Relaxed structures: amorphous C85H15 at 2.717 g/cm³

A learned potential made each cell by melting and quenching, and DFT then relaxed it at 0 K.

A cell of the glass, at a fixed density (C93H16), relaxed in r2SCAN+rVV10:
109
Lattice="8.8474 0 0 0 8.8474 0 0 0 8.8474" pbc="T T T"
C 5.885 1.05 0.018
C 0.145 7.006 0.007
C 8.285 0.416 0.058
C 1.147 2.052 0.266
C 3.818 3.038 0.263
C 5.136 3.523 0.373
C 4.389 5.993 0.463
C 7.536 2.705 0.589
C 1.33 3.521 0.591
C 7.907 4.162 0.639
C 5.426 4.853 0.699
C 6.809 5.195 0.835
C 2.98 5.397 0.787
C 4.073 7.654 0.949
C 2.759 3.851 0.983
H 8.108 0.376 1.124
C 8.333 6.991 1.249
C 5.938 0.634 1.446
C 1.354 8.56 1.37
C 1.601 1.182 1.452
C 0.211 4.056 1.578
C 7.124 6.389 1.574
H 1.313 6.183 1.684
C 2.71 7.724 1.741
C 5.219 8.221 1.81
H 0.51 5.004 1.945
C 2.354 6.249 1.899
C 7.536 2.338 2.042
C 3.005 3.06 2.233
C 0.163 7.818 2.165
C 2.564 1.705 2.265
C 6.722 1.21 2.424
C 6.051 7.055 2.399
C 8.342 3.214 2.705
H 4.405 5.212 2.998
C 4.508 8.745 2.968
C 3.142 8.239 3.113
C 3.311 0.856 3.207
H 5.406 2.735 3.313
H 6.137 4.578 3.306
C 2.501 5.882 3.378
C 0.034 7.368 3.449
C 3.454 3.505 3.603
C 5.623 6.538 3.573
C 3.643 4.97 3.73
C 6.656 0.762 3.826
C 8.829 5.929 3.774
C 1.224 5.309 3.883
C 4.654 2.737 4.109
C 8.028 3.61 4.133
C 6.289 5.308 4.115
C 5.274 0.272 4.212
C 2.961 7.228 4.154
C 0.697 8.266 4.335
C 4.181 1.336 4.407
H 7.15 3.056 4.442
C 7.75 5.127 4.394
C 0.279 0.695 4.464
C 2.396 3.239 4.612
C 1.324 4.102 4.59
C 4.43 6.867 4.607
C 7.684 0.886 4.707
H 0.961 1.37 4.929
C 1.755 7.569 5.023
C 4.152 5.466 5.123
C 5.262 7.962 5.182
C 5.261 3.313 5.328
C 0.175 3.676 5.333
C 5.497 4.791 5.325
C 2.548 2.405 5.696
C 3.55 1.324 5.758
H 3.051 0.364 5.894
C 8.214 4.97 5.917
C 1.305 6.792 6.066
C 7.562 0.894 6.19
H 2.378 4.783 6.22
C 6.044 7.769 6.264
C 5.516 2.587 6.45
C 0.354 2.739 6.415
C 3.221 5.434 6.404
C 0.121 6.086 6.534
C 1.625 2.352 6.741
C 5.934 5.182 6.715
C 2.555 6.728 6.849
H 1.128 8.836 6.799
C 6.915 8.77 6.843
C 4.496 1.582 6.906
C 7.198 4.464 7.032
C 8.058 2.09 7.073
C 5.707 6.587 7.077
H 3.738 4.931 7.212
C 6.72 2.958 7.26
H 5.222 4.661 7.331
C 2.821 7.842 7.586
C 1.694 0.01 7.729
C 8.684 6.079 7.912
C 2.051 1.55 7.957
C 4.587 0.718 8.145
C 4.846 6.809 8.065
C 6.968 0.015 8.314
C 3.548 1.849 8.262
C 7.835 4.974 8.281
C 4.103 8.086 8.323
H 1.142 4.062 8.508
C 8.525 1.835 8.609
C 6.252 2.576 8.728
H 6.671 7.905 8.724
H 2.346 5.608 8.772
C 0.728 8.378 8.806

A cell of the glass, at a fixed density (C98H18), relaxed in r2SCAN+rVV10:
116
Lattice="9.0061 0 0 0 9.0061 0 0 0 9.0061" pbc="T T T"
C 0.928 0.251 0.002
H 0.688 5.417 0.034
C 0.45 2.674 0.124
C 4.747 1 0.325
C 1.346 6.236 0.323
C 4.741 6.49 0.286
C 7.214 8.45 0.261
C 1.55 3.481 0.421
C 8.806 8.327 0.441
C 7.109 2.207 0.512
H 2.399 1.645 0.553
C 5.898 3.085 0.734
C 3.9 5.279 0.841
C 3.942 8.81 0.78
C 8.284 2.765 0.903
H 7.873 5.254 0.86
C 1.787 0.92 1.058
C 6.858 5.574 1.115
C 4.992 1.984 1.191
C 0.54 7.298 1.162
C 2.425 5.666 1.293
C 4.837 7.646 1.317
C 6.361 8.035 1.539
C 2.685 0.046 1.749
C 6.088 4.327 1.688
C 1.641 4.356 1.694
H 1.127 1.406 1.751
C 4.654 4.746 2.096
C 0.257 4.622 2.224
C 7.02 6.817 2.204
C 1.698 7.881 2.183
H 6.4 8.893 2.207
C 8.359 3.448 2.272
C 4.263 1.973 2.404
C 2.634 6.717 2.443
C 8.614 7.038 2.409
C 4.114 7.201 2.619
H 0.032 0.163 2.743
C 3.872 3.513 2.657
C 2.391 3.646 2.803
C 6.878 3.666 2.759
C 3.398 0.75 2.861
C 0.078 5.809 3.023
C 4.796 5.922 3.149
C 0.415 8.224 3.117
C 0.13 2.512 3.204
C 1.605 2.529 3.445
H 2.436 6.229 3.394
C 4.673 2.738 3.634
C 6.168 2.862 3.619
C 6.211 6.351 3.564
C 4.117 8.459 3.563
C 2.498 1.364 3.912
C 6.919 1.695 3.944
C 6.609 0.399 4.048
H 6.781 5.512 3.968
H 7.465 8.754 4.024
C 8.33 1.937 4.087
H 4.268 5.597 4.052
C 1.979 3.863 4.233
C 0.493 5.839 4.274
C 5.405 8.676 4.421
C 3.662 2.293 4.727
C 0.64 8.33 4.653
C 2.042 0.143 4.805
C 0.881 4.591 4.802
C 5.829 7.234 4.785
C 3.307 8.338 4.852
C 2.981 3.501 5.143
H 3.205 7.318 5.213
C 0.55 6.896 5.276
C 8.726 1.599 5.421
C 4.601 0.189 5.605
C 8.873 0.16 5.637
H 5.311 4.6 5.726
H 1.891 0.602 5.772
C 4.022 1.479 5.832
C 0.139 4.126 5.818
H 1.509 6.725 5.771
C 5.511 6.74 6.025
C 0.246 2.744 6.252
C 8.439 6.453 6.323
H 6.426 0.173 6.379
C 3.057 3.917 6.447
C 8.184 5.02 6.437
C 5.104 5.357 6.482
C 7.951 2.122 6.613
H 3.112 8.519 6.616
C 3.557 5.267 6.786
C 8.339 8.763 6.824
C 5.459 0.024 6.868
H 1.093 2.494 6.869
C 6.846 2.988 6.893
C 3.167 1.521 6.957
C 7.131 4.378 7.076
C 7.924 7.412 7.154
H 0.956 6.532 7.344
C 5.43 7.62 7.252
C 2.895 0.147 7.435
C 2.896 2.843 7.364
C 5.652 2.539 7.47
C 3.089 6.341 7.452
C 8.11 1.026 7.641
C 5.958 4.934 7.778
C 5.566 1.077 8.021
C 1.756 6.834 7.977
C 4.151 7.185 8.07
C 6.757 7.336 8.141
C 1.919 8.347 8.222
C 0.359 1.418 8.341
C 5.24 3.693 8.388
C 3.388 8.349 8.551
C 6.98 0.927 8.661
C 2.755 3.405 8.689
C 6.167 6.051 8.841
C 3.891 4.129 8.911

A cell of the glass, at a fixed density (C93H16), relaxed in r2SCAN+rVV10:
109
Lattice="8.8474 0 0 0 8.8474 0 0 0 8.8474" pbc="T T T"
H 0.586 7.756 0.054
C 6.174 4.123 0.169
C 3.097 6.323 0.233
C 1.049 8.72 0.157
C 2.516 8.8 0.281
C 2.927 1.287 0.397
C 3.475 7.773 0.417
H 7.652 8.425 0.363
C 4.167 5.227 0.459
C 0.792 5.457 0.617
H 7.634 6.788 0.798
C 4.814 8.09 0.802
C 0.193 0.888 0.907
C 6.53 1.164 0.939
C 4.164 1.605 0.915
C 8.553 4.714 0.898
C 5.147 0.592 1.021
C 3.336 4.103 1.051
C 7.741 0.254 1.205
C 2.012 5.969 1.29
C 5.652 6.998 1.327
H 0.676 1.636 1.506
C 4.296 2.996 1.498
C 5.741 3.53 1.474
C 5.13 5.756 1.502
H 7.679 2.743 1.728
C 7.111 6.966 1.727
C 6.652 2.414 1.836
H 1.745 6.895 1.782
H 8.377 4.364 1.889
C 2.723 5.004 2.157
H 7.249 6.05 2.27
C 7.72 8.171 2.341
C 5.671 4.715 2.386
H 3.578 5.552 2.544
C 3.884 2.577 2.859
C 2.493 2.264 3.13
C 2.096 0.923 3.318
C 6.367 2.211 3.311
C 1.525 3.227 3.305
C 1.989 4.613 3.395
C 3.127 8.83 3.441
C 0.744 0.574 3.534
C 0.236 8.03 3.47
C 4.479 0.43 3.569
C 0.214 2.899 3.585
C 5.484 8.325 3.635
C 6.938 8.604 3.558
C 8.655 1.565 3.659
C 4.89 1.914 3.66
C 5.914 4.683 3.736
C 1.008 5.692 3.743
C 1.35 7.041 3.675
C 8.15 3.95 3.803
C 2.732 7.511 3.755
C 7.239 1.174 3.939
C 8.514 5.273 3.925
C 5.09 7.048 3.95
C 6.793 3.493 4.143
H 2.773 4.554 4.152
C 6.085 6.053 4.318
C 7.545 6.273 4.301
C 3.774 6.747 4.314
C 7.879 7.724 4.347
C 4.751 2.004 5.132
C 6.986 1.347 5.421
C 7.066 2.883 5.593
C 3.609 6.039 5.564
C 6.738 6.415 5.643
H 1.388 4.792 5.737
C 3.583 2.442 5.772
C 7.669 7.756 5.814
C 5.583 1.126 5.899
C 3.232 3.733 5.945
C 4.2 4.773 5.941
C 0.513 0.464 5.966
C 2.767 1.365 6.093
H 8.384 4.418 6.078
C 7.874 0.463 6.221
C 1.36 1.561 6.169
H 6.244 3.188 6.226
C 1.065 8.09 6.239
C 3.34 0.13 6.346
C 8.268 3.387 6.357
C 1.831 4.022 6.37
C 2.446 7.94 6.398
C 0.837 2.885 6.501
C 0.007 7.165 6.452
C 4.796 0.05 6.644
C 2.904 6.618 6.555
C 6.471 5.615 6.772
C 5.26 4.93 6.92
H 5.223 7.925 6.855
C 8.738 6.153 7.331
C 5.398 1.264 7.374
H 7.922 3.382 7.374
C 7.774 0.86 7.641
C 1.106 2.034 7.714
H 4.676 2.017 7.661
C 2.009 4.582 7.73
C 7.494 5.564 7.716
C 2.454 5.992 7.779
C 1.02 5.713 8.064
C 6.61 1.227 8.214
C 0.21 1.061 8.32
C 5.086 4.583 8.271
C 2.192 2.348 8.618
C 2.446 3.657 8.787
C 7.448 4.673 8.804

A cell of the glass, at a fixed density (C93H16), relaxed in r2SCAN+rVV10:
109
Lattice="8.8474 0 0 0 8.8474 0 0 0 8.8474" pbc="T T T"
C 1.109 1.961 0.093
C 1.921 6.485 0.089
H 2.695 8.843 0.059
H 4.137 7.757 0.176
C 4.274 1.767 0.281
C 4.538 3.106 0.386
C 5.042 8.338 0.384
C 3.021 5.69 0.473
C 6.659 6.567 0.505
C 0.363 8.284 0.521
C 8.553 5.001 0.623
H 1.55 4.029 0.943
C 7.312 1.132 1.014
C 1.335 7.438 0.962
C 7.535 2.655 1.06
C 4.64 0.716 1.152
C 7.643 5.8 1.227
C 5.909 7.44 1.199
C 8.661 0.475 1.36
C 0.783 1.643 1.485
C 5.248 3.775 1.45
C 0.67 4.252 1.526
C 3.388 5.406 1.826
C 6.466 3.324 1.855
H 3.133 7.731 1.904
C 8.829 2.876 1.963
H 2.688 3.134 2.233
C 2.115 7.492 2.235
C 4.48 4.671 2.273
C 1.876 1.218 2.407
C 4.741 0.8 2.507
C 2.785 2.146 2.647
C 1.087 5.151 2.614
C 8.324 0.064 2.714
C 7.007 0.714 2.682
C 7.694 5.948 2.689
C 5.775 7.434 2.707
C 2.354 5.947 2.767
H 4.78 7.028 2.914
C 5.77 0.009 3.223
C 1.814 8.7 3.158
C 4.016 1.772 3.334
C 6.815 3.274 3.267
C 0.045 5.602 3.388
C 6.798 6.632 3.439
C 8.353 2.841 3.475
H 4.61 2.634 3.575
C 7.244 1.855 3.661
C 4.837 4.641 3.667
C 0.399 8.731 3.662
C 5.919 3.876 4.179
C 2.758 5.926 4.228
C 2.843 8.663 4.28
C 3.609 1.101 4.622
C 3.935 5.101 4.585
C 0.366 2.932 4.732
C 0.27 5.757 4.744
C 3.318 7.287 4.654
C 5.859 0.14 4.818
C 6.943 6.726 4.9
H 4.348 7.221 4.961
C 6.917 1.297 5.09
H 2.872 1.74 5.098
C 0.175 8.637 5.05
C 1.494 3.729 5.239
C 1.606 5.312 5.173
C 4.71 0.731 5.512
C 6.021 3.573 5.545
C 6.334 7.744 5.572
C 2.504 8.069 5.599
C 0.198 1.881 5.7
C 8.05 5.996 5.677
C 8.107 0.706 5.783
C 1.088 7.958 5.806
C 4.241 5.084 5.927
C 6.56 2.423 6.116
H 7.886 3.979 6.219
H 4.113 2.853 6.272
C 2.037 2.986 6.42
C 5.538 4.658 6.351
H 8.397 6.761 6.406
C 1.181 1.919 6.646
C 1.997 5.675 6.569
C 7.806 4.874 6.804
C 4.52 0.517 6.933
C 3.292 5.414 6.866
C 3.227 8.384 6.887
C 3.408 2.839 7.102
C 6.447 5.238 7.148
C 0.769 7.565 7.117
C 6.553 7.868 7.073
C 7.75 0.111 7.288
H 3.565 7.429 7.283
C 6.919 2.312 7.57
C 1.445 6.473 7.589
C 1.224 1.023 7.826
C 3.671 1.494 7.789
H 0.663 4.094 7.828
C 5.634 8.837 7.844
C 2.606 0.442 7.925
C 6.275 6.506 7.872
H 5.187 6.58 7.917
C 0.224 8.619 7.936
C 8.498 4.383 8.104
C 6.804 0.957 8.199
C 3.926 3.758 8.185
C 3.591 5.068 8.208
C 7.722 3.081 8.437
H 1.663 2.861 8.753

A cell of the glass, at a fixed density (C98H18), relaxed in r2SCAN+rVV10:
116
Lattice="9.0061 0 0 0 9.0061 0 0 0 9.0061" pbc="T T T"
C 2.825 4.674 0.124
H 3.64 5.376 0.159
C 6.373 7.171 0.186
C 4.131 7.683 0.211
C 1.6 6.85 0.546
C 2.655 7.804 0.535
C 6.616 2.27 0.597
C 0.304 4.783 0.718
C 4.994 8.818 0.716
H 5.683 5.249 0.795
C 1.7 5.406 0.797
C 2.156 0.101 0.927
C 0.189 1.678 0.912
C 6.314 8.302 0.938
C 0.745 0.326 1.032
C 3.232 3.542 0.951
C 0.29 7.099 1.001
C 4.453 1.076 1.147
C 8.347 5.938 1.101
C 3.034 1.2 1.236
C 5.262 2.228 1.199
C 8.829 8.333 1.233
C 2.441 2.489 1.331
C 7.795 1.924 1.479
C 4.578 3.513 1.523
C 5.283 4.878 1.703
C 1.02 2.555 1.766
C 0.235 3.824 1.884
C 7.475 8.511 1.88
H 4.392 7.952 2.063
C 7.921 3.193 2.214
C 1.871 5.407 2.27
C 7.561 0.858 2.501
H 4.274 3.329 2.563
C 4.401 5.835 2.637
C 7.591 5.923 2.566
C 6.347 4.895 2.808
C 3.046 5.368 2.894
C 4.478 7.329 2.904
C 6.863 3.523 2.982
C 0.812 4.648 3.05
C 7.279 7.448 3.079
H 2.314 7.553 3.093
C 0.809 1.977 3.174
C 8.841 0.956 3.303
C 6.385 1.123 3.389
C 6.028 2.469 3.577
C 8.483 5.296 3.578
C 5.809 7.634 3.66
C 3.194 7.713 3.713
C 5.237 5.295 3.815
H 3.222 8.797 3.851
C 5.703 0.104 4.043
C 1.761 3.871 3.999
C 3.019 4.42 3.953
C 8.991 0.164 4.332
C 1.371 2.549 4.274
C 4.386 4.117 4.256
C 4.87 2.77 4.353
H 0.852 6.323 4.379
C 8.122 8.03 4.495
H 8.128 2.857 4.845
C 5.63 6.453 4.757
C 7.935 5.256 4.861
C 4.74 0.453 5.011
C 4.169 1.74 5.042
C 3.155 6.955 4.984
H 7.238 8.492 4.959
H 1.835 8.874 5.058
C 0.97 0.41 5.428
C 6.869 6.038 5.416
H 7.212 1.492 5.467
C 0.79 6.311 5.466
C 1.518 1.902 5.63
H 0.591 4.191 5.552
C 7.579 2.48 5.696
C 4.468 6.911 5.691
C 0.016 5.043 5.842
C 2.201 6.387 5.786
C 8.772 7.376 5.765
H 6.721 3.126 5.861
H 3.738 4.08 5.895
C 2.998 2.079 6.059
C 4.567 8.414 6.131
H 2.488 8.488 6.322
C 7.47 6.89 6.51
C 0.331 8.55 6.547
C 3.404 3.448 6.7
C 0.861 2.613 6.772
C 4.158 5.966 6.834
C 2.822 5.687 6.871
C 3.327 8.768 6.887
C 8.426 2.461 6.954
C 6.977 8.198 6.987
C 5.735 8.774 6.992
C 3.361 1.174 7.147
C 8.115 0.025 7.242
C 8.5 4.932 7.252
H 1.05 8.202 7.294
C 4.567 3.122 7.479
C 1.286 3.59 7.615
C 2.516 4.353 7.589
C 7.926 1.276 7.662
C 4.478 1.72 7.684
C 7.775 6.057 7.681
C 5.59 0.89 7.801
C 7.983 3.608 7.801
C 5.13 5.505 7.8
H 3.297 8.153 7.761
C 5.471 4.057 7.94
C 6.688 1.662 8.246
C 6.684 3.286 8.445
C 0.185 4.189 8.366
C 5.119 6.724 8.698
H 0.311 1.964 8.882
C 7.476 6.317 8.963

A cell of the glass, at a fixed density (C93H16), relaxed in r2SCAN+rVV10:
109
Lattice="8.8474 0 0 0 8.8474 0 0 0 8.8474" pbc="T T T"
C 4.673 2.106 0.033
C 1.026 1.589 0.141
H 2.353 4.114 0.104
C 0.107 6.722 0.23
C 1.355 0.33 0.449
C 7.278 1.151 0.364
C 6.089 0.131 0.463
C 3.107 6.606 0.549
C 6.586 7.518 0.511
C 6.897 2.578 0.788
H 7.998 0.75 1.072
C 0.27 3.758 1.144
C 3.385 8.098 1.065
C 5.456 2.552 1.203
C 4.072 4.527 1.176
C 0.922 2.419 1.391
C 2.229 0.078 1.588
C 6.28 6.546 1.592
C 5.048 3.838 1.702
C 3.673 5.845 1.674
C 0.096 6.171 1.749
C 5.584 0.183 1.836
C 7.786 3.201 1.836
C 0.802 4.877 1.878
C 5.215 1.515 2.214
C 2.041 2.324 2.321
C 7.422 5.792 2.267
C 4.925 6.525 2.271
C 4.504 8.079 2.3
C 8.641 2.096 2.436
H 6.473 8.833 2.444
C 1.904 4.653 2.551
C 2.336 0.997 2.671
C 7.206 4.257 2.807
C 0.745 7.078 2.772
C 2.493 3.427 2.927
C 2.767 5.73 2.92
C 5.603 4.143 2.994
C 4.685 1.602 3.421
C 7.056 6.614 3.441
C 1.909 6.8 3.382
C 0.04 8.117 3.382
C 5.044 5.508 3.485
C 8.604 1.492 3.646
C 7.565 7.945 3.632
C 4.374 8.845 3.787
H 0.137 3.599 3.896
C 4.805 3.051 3.995
C 3.655 5.245 4.033
C 3.401 3.688 4.104
C 8.132 4.231 4.059
C 0.651 0.373 4.17
C 2.147 0.788 4.199
H 8.56 5.218 4.155
C 6.844 0.151 4.305
C 7.339 1.422 4.414
C 6.063 5.989 4.443
C 2.359 7.253 4.718
C 3.143 8.56 4.699
C 5.543 8.542 4.756
H 8.611 6.514 4.959
C 3.229 6.116 5.196
C 5.554 3.227 5.283
C 2.541 3.292 5.314
H 1.684 3.977 5.29
C 5.593 7.099 5.29
C 1.95 1.909 5.351
C 7.6 3.897 5.429
C 6.913 2.442 5.459
C 6.245 4.694 5.537
C 0.588 0.058 5.708
H 2.625 5.517 5.874
C 1.385 7.551 5.908
C 5.018 0.255 6.018
C 0.079 6.759 5.954
C 4.291 6.831 5.982
H 7.308 8.31 6.007
H 4.906 3.001 6.127
H 6.288 7.137 6.125
C 3.794 8.359 6.147
H 3.049 3.554 6.238
C 1.082 1.377 6.287
C 8.299 8.106 6.335
C 8.595 4.282 6.472
C 0.111 5.565 6.792
C 6.791 1.732 6.884
C 5.645 5.051 6.89
C 5.586 0.881 7.014
C 4.59 5.885 7.094
C 1.92 7.565 7.417
C 3.117 8.412 7.435
H 3.234 2.418 7.453
H 6.541 2.616 7.467
C 0.355 1.911 7.646
C 0.142 3.4 7.562
H 5.835 4.318 7.666
C 7.888 1.09 7.813
C 8.319 8.442 7.765
C 3.545 5.626 8.088
C 3.812 2.888 8.238
C 0.696 5.614 8.185
C 2.206 6.248 8.171
C 5.013 0.711 8.395
C 0.853 8.078 8.423
C 3.804 8.726 8.54
C 0.415 4.203 8.615
C 7.715 7.402 8.659
H 6.954 3.269 8.792
C 3.427 4.222 8.766
